Relaxed structures from a DFT study of the aqueous equilibrium [Ce(NH2OH)(H2O)7]³⁺ ⇌ [Ce(NH2O)(H2O)6]²⁺ + H2O + H⁺; ligand, in any protonation state: hydroxylamine

They can include metastable forms and fragments. Learned potentials proposed many of the starting structures.

A dissolved species (1 Ce, 19 H, 1 N and 9 O atoms, charge +3, doublet), relaxed in B3LYP-D4 in a continuum of water:
30
pbc="F F F"
Ce -0.111 -0.241 -0.045
N 2.381 1.949 0.544
O 2.118 0.671 0.083
H 3.281 2.295 0.18
H 2.423 1.98 1.574
O -0.215 2.383 -0.486
O -1.023 -2.511 -0.946
O 1.817 -1.865 -0.807
O 0.327 0.234 -2.591
O -2.352 0.222 -1.305
O -2.161 -0.885 1.478
O 0.671 -1.765 1.917
O -0.055 1.172 2.158
H 1.627 2.596 0.24
H -0.334 2.607 -1.422
H -0.89 2.892 -0.009
H -1.979 -2.651 -0.854
H -0.61 -3.315 -0.594
H 1.741 -2.172 -1.724
H 2.617 -1.314 -0.787
H 1.27 0.241 -2.818
H -0.073 -0.408 -3.199
H -3.065 0.582 -0.754
H -2.289 0.822 -2.065
H -2.497 -0.161 2.03
H -2.938 -1.232 1.012
H -0.07 -2.198 2.371
H 1.247 -2.487 1.617
H -0.701 1.894 2.227
H -0.157 0.66 2.976

A dissolved species (1 Ce, 17 H, 1 N and 8 O atoms, charge +3, doublet), relaxed in B3LYP-D4 in a continuum of water:
27
pbc="F F F"
Ce -0.316 -0.192 -0.022
N 2.507 -0.521 1.792
O 1.161 -0.824 1.71
H 2.726 0.294 1.184
H 3.092 -1.315 1.49
O -1.114 -2.549 -0.638
O -0.444 0.878 -2.368
O -1.058 2.056 0.986
O -1.818 -0.847 1.995
O 1.518 -1.352 -1.444
O 1.776 1.414 -0.139
O -2.835 0.059 -0.685
H 2.776 -0.288 2.76
H -2.071 -2.704 -0.671
H -0.755 -2.944 -1.449
H 0.307 1.415 -2.666
H -1.237 1.395 -2.584
H -0.732 2.858 0.546
H -0.859 2.184 1.928
H -2.713 -0.472 2
H -1.463 -0.686 2.883
H 2.441 -1.24 -1.166
H 1.51 -1.138 -2.391
H 2.234 1.483 -0.992
H 1.618 2.328 0.147
H -3.183 0.964 -0.636
H -3.067 -0.255 -1.573

A dissolved species (1 Ce, 15 H, 1 N and 7 O atoms, charge +3, doublet), relaxed in B3LYP-D4 in a continuum of water:
24
pbc="F F F"
Ce -0.491 -0.208 -0.007
N 0.645 2.802 -0.947
O -0.462 1.995 -0.759
H 0.6 3.288 -1.856
H 1.512 2.228 -0.923
O -2.713 -0.667 -1.198
O -2.082 -0.748 1.922
O 0.659 -2.256 1.039
O 0.506 0.929 2.063
O 0.04 -1.554 -2.121
O 2.024 0.327 -0.574
H 0.714 3.523 -0.211
H -2.965 -1.597 -1.319
H -3.504 -0.229 -0.843
H -2.654 -1.529 1.847
H -1.729 -0.766 2.826
H 0.506 -2.414 1.985
H 1.617 -2.348 0.914
H 1.004 0.378 2.689
H 1.052 1.72 1.925
H 0.971 -1.748 -2.317
H -0.344 -1.249 -2.959
H 2.662 0.247 0.154
H 2.431 -0.126 -1.33

A dissolved species (1 Ce, 21 H, 1 N and 10 O atoms, charge +3, doublet), relaxed in B3LYP-D4 in a continuum of water:
33
pbc="F F F"
Ce 0.127 -0.039 0.026
N -1.594 1.9 0.809
O -2.976 1.546 0.84
H -1.514 2.726 0.208
H -1.376 2.218 1.759
O 0.182 -1.509 -2.123
O -2.335 -0.68 -0.673
O 1.217 2.328 0.185
O -1.46 -0.681 2.156
O 0.019 -2.582 0.648
O 1.017 0.449 2.44
O -0.779 1.389 -1.983
O 2.088 0.759 -1.861
O 2.585 -0.941 0.359
H -3.024 0.757 0.257
H 1.073 -1.646 -2.481
H -0.205 -2.395 -2.048
H -2.656 -1.531 -0.334
H -2.519 -0.687 -1.626
H 1.878 2.225 -0.525
H 1.72 2.477 1.001
H -2.286 -0.173 2.211
H -1.74 -1.609 2.179
H 0.62 -3.112 0.1
H 0.266 -2.792 1.563
H 1.915 0.194 2.702
H 0.413 -0.033 3.031
H -0.39 2.275 -2.048
H -0.587 0.965 -2.835
H 2.94 0.303 -1.929
H 1.791 0.884 -2.775
H 2.93 -1.474 -0.374
H 2.661 -1.512 1.14

A dissolved species (1 Ce, 19 H, 1 N and 9 O atoms, charge +3, doublet), relaxed in B3LYP-D4 in a continuum of water:
30
pbc="F F F"
Ce -0.214 -0.169 -0.023
N 1.423 2.797 -0.321
O 0.228 2.135 -0.538
H 1.259 3.761 0.005
H 1.988 2.853 -1.183
O 1.843 0.637 1.436
O 0.114 -2.542 -1.181
O -2.417 -1.585 0.096
O 2.085 -0.483 -1.241
O -1.053 0.693 2.293
O -0.919 -0.133 -2.532
O -2.374 1.341 -0.26
O 0.219 -2 1.798
H 1.98 2.296 0.401
H 1.616 0.796 2.366
H 2.629 0.068 1.451
H 0.89 -3.041 -0.882
H -0.633 -3.151 -1.076
H -3.19 -1.102 0.429
H -2.341 -2.366 0.666
H 2.701 0.264 -1.284
H 2.044 -0.833 -2.145
H -1.141 0.024 2.99
H -1.931 1.098 2.213
H -0.688 0.672 -3.023
H -0.541 -0.866 -3.044
H -2.011 2.203 -0.523
H -2.975 1.086 -0.978
H 0.671 -1.692 2.6
H 0.737 -2.761 1.491

A dissolved species (1 Ce, 19 H, 1 N and 9 O atoms, charge +3, doublet), relaxed in B3LYP-D4 in a continuum of water:
30
pbc="F F F"
Ce -0.232 -0.071 -0.053
N 3.089 0.321 -0.21
O 1.992 -0.042 -0.971
H 3.889 0.572 -0.809
H 3.381 -0.446 0.417
O 1.432 -1.049 1.744
O -0.08 -0.932 -2.536
O -0.217 -2.683 -0.185
O -2.611 -0.641 -0.948
O -0.296 2.058 -1.545
O -1.539 -0.972 2.052
O -1.989 1.658 0.867
O 1.14 1.837 1.184
H 2.852 1.132 0.394
H 1.311 -0.735 2.654
H 1.35 -2.015 1.797
H 0.83 -0.776 -2.837
H -0.641 -0.454 -3.167
H -0.917 -3.114 0.33
H -0.359 -2.971 -1.101
H -2.684 -0.96 -1.861
H -3.238 0.098 -0.881
H -1.155 2.289 -1.933
H 0.32 2.027 -2.295
H -1.226 -1.824 2.395
H -2.494 -1.086 1.92
H -1.796 2.587 0.662
H -2.108 1.632 1.83
H 1.131 1.828 2.154
H 0.864 2.733 0.932

A dissolved species (1 Ce, 17 H, 1 N and 8 O atoms, charge +3, doublet), relaxed in B3LYP-D4 in a continuum of water:
27
pbc="F F F"
Ce 0.311 0.063 0.148
N -3.041 0.066 0.322
O -1.873 -0.264 0.986
H -3.766 -0.652 0.47
H -2.859 0.145 -0.699
O -1.323 0.059 -1.922
O 0.594 -1.658 2.07
O 0.452 -2.249 -0.956
O 2.871 -0.202 0.608
O -0.44 2.499 -0.232
O 0.821 1.427 2.28
O 1.657 0.789 -1.951
H -3.422 0.966 0.653
H -1.321 -0.746 -2.466
H -1.256 0.797 -2.55
H -0.135 -2.287 2.19
H 1.4 -2.199 2.051
H 1.027 -2.901 -0.524
H 0.668 -2.295 -1.901
H 3.318 -0.945 0.172
H 3.126 -0.264 1.543
H -0.467 2.799 -1.155
H -1.305 2.736 0.139
H 0.368 2.28 2.382
H 0.684 0.958 3.118
H 1.311 0.501 -2.811
H 2.603 0.575 -1.965

A dissolved species (1 Ce, 15 H, 1 N and 7 O atoms, charge +3, doublet), relaxed in B3LYP-D4 in a continuum of water:
24
pbc="F F F"
Ce 0.388 -0.217 0.287
N -2.915 -0.428 -0.287
O -1.825 -0.974 0.364
H -3.47 -1.16 -0.757
H -3.54 0.062 0.372
O 2.251 1.385 -0.449
O -0.882 1.041 -1.629
O 1.827 -0.147 2.418
O 0.737 -2.647 1.008
O -0.652 1.832 1.422
O 1.33 -1.285 -1.825
H 2.226 1.707 -1.364
H 1.105 -2.214 -1.997
H 1.638 -2.955 1.199
H -1.551 2.076 1.149
H -0.849 2.011 -1.598
H 2.174 0.72 2.686
H 1.453 -0.535 3.225
H 0.336 -3.34 0.46
H -0.15 2.664 1.43
H -2.598 0.255 -1.005
H 1.203 -0.825 -2.67
H 2.402 2.173 0.098
H -0.638 0.801 -2.537

A dissolved species (1 Ce, 13 H, 1 N and 6 O atoms, charge +3, doublet), relaxed in B3LYP-D4 in a continuum of water:
21
pbc="F F F"
Ce 0.545 -0.233 -0.494
N -1.205 -1.586 2.021
O -0.305 -1.774 0.99
H -0.838 -1.968 2.906
H -1.389 -0.571 2.15
O -0.811 1.126 1.239
O 1.879 -1.599 -2.168
O 2.403 0.522 1.056
O 0.578 2.094 -1.511
O -1.742 -0.253 -1.556
H 0.842 2.205 -2.439
H 2.587 1.473 1.131
H -2.482 -0.657 -1.074
H 1.485 -2.4 -2.551
H -1.569 1.638 0.911
H -0.321 1.728 1.823
H -2.102 -2.057 1.823
H 2.298 -1.133 -2.91
H 2.416 0.18 1.965
H -2.092 0.57 -1.935
H -0.175 2.692 -1.377

A dissolved species with 12 outer waters (1 Ce, 43 H, 1 N and 21 O atoms, charge +3, doublet), relaxed in B3LYP-D4 in a continuum of water:
66
pbc="F F F"
Ce -0.018 -0.259 0.299
N 1.667 2.59 1.143
O 1.912 1.437 0.409
H 2.507 3.182 1.206
H 1.343 2.316 2.09
O -0.929 2.165 0.175
O -0.553 -2.545 -0.754
O 2.193 -1.455 -0.213
O 0.456 0.066 -2.256
O -2.409 -0.164 -0.971
O -1.985 -1.252 1.802
O 0.593 -2.148 2.146
O 0.104 0.877 2.62
H 0.89 3.119 0.711
H -1.29 2.606 -0.629
H -1.504 2.391 0.939
H -1.499 -2.784 -0.651
H -0.045 -3.265 -0.314
H 2.342 -1.663 -1.158
H 3.01 -1.015 0.118
H 1.126 0.788 -2.357
H -0.331 0.355 -2.775
H -2.918 0.499 -0.479
H -2.33 0.204 -1.885
H -2.626 -0.67 2.269
H -2.537 -1.844 1.252
H -0.346 -2.265 2.383
H 0.853 -2.97 1.672
H -0.693 1.402 2.86
H 0.409 0.362 3.404
O 2.278 2.07 -2.119
H 2.253 1.865 -1.137
H 3.197 1.953 -2.405
O 4.152 0.094 0.934
H 4.866 0.412 0.361
H 3.399 0.73 0.795
O -1.863 0.991 -3.352
H -1.856 1.946 -3.085
H -2.273 0.933 -4.227
O 1.071 -4.366 0.545
H 1.685 -4.484 -0.226
H 0.723 -5.246 0.752
O -3.902 0.347 3.04
H -4.752 0.337 2.57
H -4.117 0.111 3.957
O -2.164 2.409 2.629
H -2.353 3.212 3.138
H -2.896 1.777 2.822
O 1.317 -0.784 4.419
H 0.853 -1.148 5.187
H 1.2 -1.453 3.707
O -3.275 -2.632 -0.281
H -4.064 -3.094 -0.601
H -3.251 -1.752 -0.722
O 0.857 4.312 -2.752
H 1.151 5.045 -2.19
H 1.437 3.548 -2.509
O 2.032 -2.062 -2.954
H 1.375 -1.33 -2.86
H 2.71 -1.73 -3.561
O -1.612 3.396 -2.181
H -2.272 4.103 -2.23
H -0.737 3.815 -2.405
O 2.637 -4.483 -1.677
H 2.419 -5.226 -2.259
H 2.379 -3.678 -2.179

A dissolved species with 12 outer waters (1 Ce, 43 H, 1 N and 21 O atoms, charge +3, doublet), relaxed in B3LYP-D4 in a continuum of water:
66
pbc="F F F"
Ce 0.036 0.045 -0.101
N 2.79 1.956 0.351
O 2.469 0.68 -0.09
H 3.796 2.148 0.244
H 2.516 2.062 1.343
O 0.317 2.635 -0.668
O -1.41 -1.97 -1.009
O 1.574 -2.005 -0.87
O 0.37 0.362 -2.653
O -2.202 0.939 -1.133
O -1.961 -0.077 1.652
O 0.679 -1.557 1.915
O 0.587 1.531 2.026
H 2.233 2.651 -0.183
H -0.108 2.849 -1.524
H -0.16 3.169 0.014
H -2.239 -2.05 -0.492
H -0.965 -2.839 -0.877
H 1.888 -2.058 -1.805
H 2.373 -2.004 -0.3
H 1.344 0.431 -2.824
H 0.053 -0.43 -3.149
H -2.701 1.468 -0.472
H -2.031 1.552 -1.876
H -1.609 -0.131 2.565
H -2.486 -0.904 1.515
H 0.198 -2.42 1.92
H 1.637 -1.754 1.853
H 0.045 2.355 1.983
H 0.323 1.084 2.857
O 3.353 -1.486 1.165
H 3.215 -0.575 0.788
H 4.303 -1.597 1.314
O 0.107 -4.241 -0.587
H 0.245 -4.923 -1.261
H 0.817 -3.561 -0.708
O -3.141 -2.449 1.118
H -2.473 -3.072 1.494
H -4.012 -2.76 1.405
O -0.89 -3.82 1.882
H -0.545 -4.205 1.042
H -0.78 -4.502 2.561
O -3.26 2.221 1.103
H -4.184 2.308 1.381
H -2.927 1.37 1.483
O -1.048 2.588 -3.098
H -1.129 3.02 -3.961
H -0.479 1.789 -3.222
O -1.051 6.196 2.626
H -0.665 6.211 3.516
H -0.552 6.867 2.134
O -0.394 -0.181 3.964
H 0.125 -0.852 3.462
H -0.329 -0.407 4.904
O 3.09 0.421 -2.747
H 2.993 0.451 -1.762
H 3.113 -0.524 -2.981
O -0.604 -1.968 -3.686
H -1.115 -2.063 -2.852
H -1.252 -1.954 -4.406
O 2.192 -2.252 -3.522
H 2.548 -3.123 -3.754
H 1.241 -2.279 -3.761
O -0.972 3.695 1.463
H -1.891 3.347 1.418
H -1.006 4.59 1.876

A dissolved species with 12 outer waters (1 Ce, 41 H, 1 N and 20 O atoms, charge +3, doublet), relaxed in B3LYP-D4 in a continuum of water:
63
pbc="F F F"
Ce -0.677 -0.955 0.921
N 1.914 -0.038 2.908
O 0.859 -0.944 2.854
H 1.674 0.808 2.355
H 2.77 -0.461 2.478
O -1.24 -3.213 -0.12
O -0.739 -0.383 -1.63
O -1.804 0.82 2.491
O -1.948 -2.295 2.775
O 1.494 -1.957 0.016
O 0.667 1.23 0.738
O -3.154 -0.654 0.309
H 2.119 0.235 3.879
H -2.101 -3.37 -0.593
H -0.547 -3.539 -0.714
H 0.104 -0.635 -2.075
H -0.834 0.588 -1.801
H -1.562 1.741 2.299
H -1.558 0.638 3.421
H -2.909 -2.334 2.65
H -1.804 -1.809 3.619
H 2.341 -1.761 0.484
H 1.667 -1.734 -0.926
H 1.312 1.327 -0.007
H 0.022 1.968 0.659
H -3.451 0.284 0.384
H -3.318 -0.885 -0.629
O -1.409 3.063 0.533
H -1.416 4.001 0.772
H -2.358 2.78 0.478
O 6.574 0.018 -2.176
H 6.87 0.761 -2.726
H 7.393 -0.42 -1.896
O 4.928 0.766 -0.148
H 5.575 0.521 -0.86
H 5.367 1.446 0.386
O -3.246 -1.061 -2.518
H -2.284 -0.911 -2.363
H -3.605 -0.158 -2.66
O -1.147 2.274 -2.111
H -1.129 2.71 -1.228
H -0.521 2.76 -2.669
O -3.887 2.001 0.165
H -4.702 2.349 0.558
H -4.031 1.99 -0.813
O 1.787 -0.9 -2.501
H 2.19 -1.132 -3.35
H 2.166 -0.031 -2.218
O 2.53 1.388 -1.258
H 2.58 2.233 -1.73
H 3.427 1.246 -0.859
O -3.606 -3.544 -1.392
H -3.631 -2.708 -1.91
H -3.607 -4.257 -2.049
O -3.795 1.698 -2.551
H -4.262 2.242 -3.204
H -2.854 1.997 -2.568
O 3.836 -1.266 1.292
H 4.321 -0.571 0.779
H 4.495 -1.926 1.555
O -0.977 -0.604 4.71
H -0.711 -0.691 5.637
H -0.158 -0.74 4.15

A dissolved species with 12 outer waters (1 Ce, 41 H, 1 N and 20 O atoms, charge +3, doublet), relaxed in B3LYP-D4 in a continuum of water:
63
pbc="F F F"
Ce -0.789 0.247 -0.063
N 2.294 -0.186 1.345
O 0.972 -0.606 1.366
H 2.403 0.556 0.626
H 2.925 -0.968 1.119
O -1.303 -2.307 -0.368
O -1.259 1.661 -2.107
O -1.454 2.425 1.079
O -2.106 -0.441 2.137
O 0.807 -0.699 -1.892
O 1.246 1.878 -0.156
O -3.303 0.027 -0.715
H 2.548 0.221 2.266
H -2.193 -2.493 0.01
H -1.374 -2.45 -1.34
H -0.481 2.17 -2.428
H -1.619 1.161 -2.883
H -0.701 2.759 1.621
H -2.222 2.338 1.685
H -2.668 0.308 2.442
H -1.471 -0.625 2.869
H 1.477 -1.331 -1.528
H 1.329 -0.101 -2.476
H 1.271 2.415 -0.982
H 1.221 2.497 0.608
H -3.874 0.8 -0.591
H -3.726 -0.708 -0.221
O 2.602 0.811 -3.348
H 2.864 0.521 -4.234
H 3.323 0.519 -2.732
O 1.122 2.946 -2.657
H 1.373 3.82 -2.991
H 1.749 2.291 -3.052
O -3.727 -2.199 0.89
H -3.252 -1.691 1.591
H -4.353 -2.79 1.333
O -2.242 0.153 -4.158
H -3.211 0.117 -4.134
H -1.943 -0.741 -3.866
O 0.842 -3.722 0.654
H 0.027 -3.282 0.31
H 0.748 -4.655 0.412
O 0.03 -0.845 3.802
H 0.455 -0.888 2.894
H 0.185 -1.707 4.216
O -3.598 1.809 2.736
H -3.647 2.154 3.642
H -4.503 1.864 2.389
O 2.677 -2.402 -0.84
H 2.07 -2.929 -0.253
H 3.026 -3.039 -1.48
O 0.914 3.127 2.265
H 1.157 4.014 2.568
H 1.294 2.491 2.921
O -1.122 -2.146 -3.113
H -0.814 -2.86 -3.69
H -0.311 -1.657 -2.82
O 1.952 1.166 3.877
H 1.272 0.501 4.131
H 2.459 1.357 4.681
O 4.339 -0.171 -1.493
H 4.484 0.426 -0.743
H 3.81 -0.911 -1.132

A dissolved species (1 Ce, 10 H, 1 N and 5 O atoms, charge +2, doublet), relaxed in B3LYP-D4 in a continuum of water:
17
pbc="F F F"
Ce -0.215 0.074 -0.039
N 0.955 1.561 1.606
O 0.015 2.153 0.714
H 0.661 1.738 2.572
H 1.871 1.998 1.469
O 1.904 0.103 -1.491
O -2.406 -0.396 1.201
O 0.851 -1.857 1.243
O -1.281 0.116 -2.37
H 0.943 -2.711 0.791
H -3.066 0.314 1.265
H -2.245 0.034 -2.451
H 2.085 -0.663 -2.059
H 1.701 -1.705 1.687
H 2.047 0.882 -2.053
H -0.912 -0.442 -3.074
H -2.909 -1.199 0.988
